Relaxed structures: Si/Si0.875Ge0.125 on Si0.625Ge0.375(001)

Each layer is strained to the substrate's lattice, and an alloy is one quasirandom cell.

Bulk Si0.875Ge0.125, strained in its (001) plane (4 Ge and 28 Si atoms), relaxed in r2SCAN+rVV10:
32
Lattice="7.798 0 0 0 7.798 0 0 0 10.8257" pbc="T T T"
Si 0.003 0 0.676
Si 0.007 3.901 0.681
Si 3.892 3.92 0.707
Si 3.896 7.779 0.701
Si 1.943 3.902 2.035
Si 5.855 3.906 2.031
Si 1.942 7.795 2.034
Si 5.855 7.791 2.03
Si 5.871 1.949 3.363
Si 1.925 1.953 3.358
Si 1.945 5.845 3.384
Si 5.852 5.849 3.389
Si 0.007 1.952 4.724
Ge 3.891 1.952 4.726
Si 0.003 5.845 4.731
Si 3.895 5.844 4.733
Si 0.004 3.899 6.079
Si 3.895 3.918 6.105
Si 0.028 7.797 6.059
Si 3.872 7.777 6.085
Ge 5.855 0.018 7.422
Si 1.943 3.905 7.443
Si 5.855 3.882 7.423
Si 1.942 7.792 7.443
Si 1.926 1.95 8.776
Si 5.873 1.974 8.795
Si 1.945 5.848 8.802
Ge 5.852 5.823 8.823
Si 0.004 1.954 10.152
Ge 3.896 1.954 10.153
Si 0.028 5.846 10.174
Si 3.871 5.846 10.176

A superlattice of the two layers (5 Ge and 91 Si atoms), relaxed in r2SCAN:
96
Lattice="7.798 0 0 0 7.798 0 0 0 32.3452" pbc="T T T"
Si 7.797 0.001 0.664
Si 3.9 3.923 0.68
Si 7.797 3.899 0.662
Si 3.9 7.774 0.682
Si 1.946 3.903 2.012
Si 5.852 3.903 2.013
Si 1.946 7.795 2.013
Si 5.852 7.795 2.014
Si 1.949 1.95 3.352
Si 5.849 1.95 3.353
Si 1.946 5.849 3.359
Si 5.852 5.849 3.359
Si 0 1.95 4.697
Si 3.899 1.95 4.697
Si 0 5.848 4.704
Si 3.899 5.848 4.698
Si 0 0.002 6.043
Si 3.899 0 6.041
Si 0 3.898 6.043
Si 3.899 3.899 6.041
Si 1.95 0 7.385
Si 5.848 0 7.385
Si 1.95 3.899 7.385
Si 5.848 3.899 7.385
Si 1.949 1.949 8.728
Si 5.849 1.95 8.728
Si 1.95 5.849 8.728
Si 5.848 5.848 8.728
Si 0 1.95 10.072
Si 3.899 1.95 10.071
Si 0 5.848 10.072
Si 3.899 5.848 10.072
Si 0 0 11.416
Si 3.899 0.001 11.414
Si 0 3.899 11.416
Si 3.899 3.898 11.415
Si 1.95 0.001 12.759
Si 5.848 0.001 12.758
Si 1.95 3.898 12.759
Si 5.848 3.898 12.759
Si 1.951 1.949 14.106
Si 5.847 1.949 14.105
Si 1.952 5.849 14.101
Si 5.846 5.849 14.1
Si 3.9 1.948 15.449
Si 7.797 1.948 15.447
Si 3.9 5.849 15.447
Si 7.797 5.849 15.437
Si 3.902 3.901 16.79
Si 7.795 3.905 16.781
Si 3.9 7.796 16.793
Si 7.797 7.792 16.784
Si 1.946 3.905 18.12
Si 5.852 3.903 18.134
Si 1.946 7.792 18.129
Si 5.852 7.793 18.135
Si 1.925 1.955 19.449
Si 5.873 1.949 19.467
Si 1.949 5.843 19.48
Si 5.849 5.848 19.49
Si 0.01 1.953 20.823
Ge 3.889 1.953 20.825
Si 0.005 5.844 20.828
Si 3.895 5.844 20.835
Si 0.005 3.9 22.179
Si 3.894 3.918 22.207
Si 0.03 7.796 22.158
Si 3.87 7.777 22.186
Ge 5.856 0.018 23.523
Si 1.942 3.906 23.546
Si 5.856 3.882 23.525
Si 1.942 7.791 23.545
Si 1.926 1.95 24.878
Si 5.873 1.974 24.899
Si 1.945 5.848 24.906
Ge 5.852 5.822 24.929
Si 0.005 1.954 26.256
Ge 3.894 1.954 26.258
Si 0.029 5.845 26.28
Si 3.869 5.845 26.283
Si 0.004 0.001 27.605
Si 0.01 3.899 27.614
Si 3.889 3.92 27.642
Si 3.894 7.779 27.633
Si 1.941 3.902 28.977
Si 5.856 3.907 28.959
Si 1.941 7.796 28.967
Si 5.856 7.79 28.957
Si 1.924 1.948 30.301
Si 5.873 1.949 30.286
Si 5.855 5.849 30.316
Si 1.943 5.851 30.322
Ge 3.901 1.949 31.66
Si 7.794 1.949 31.66
Si 3.9 5.849 31.659
Si 7.797 5.849 31.668
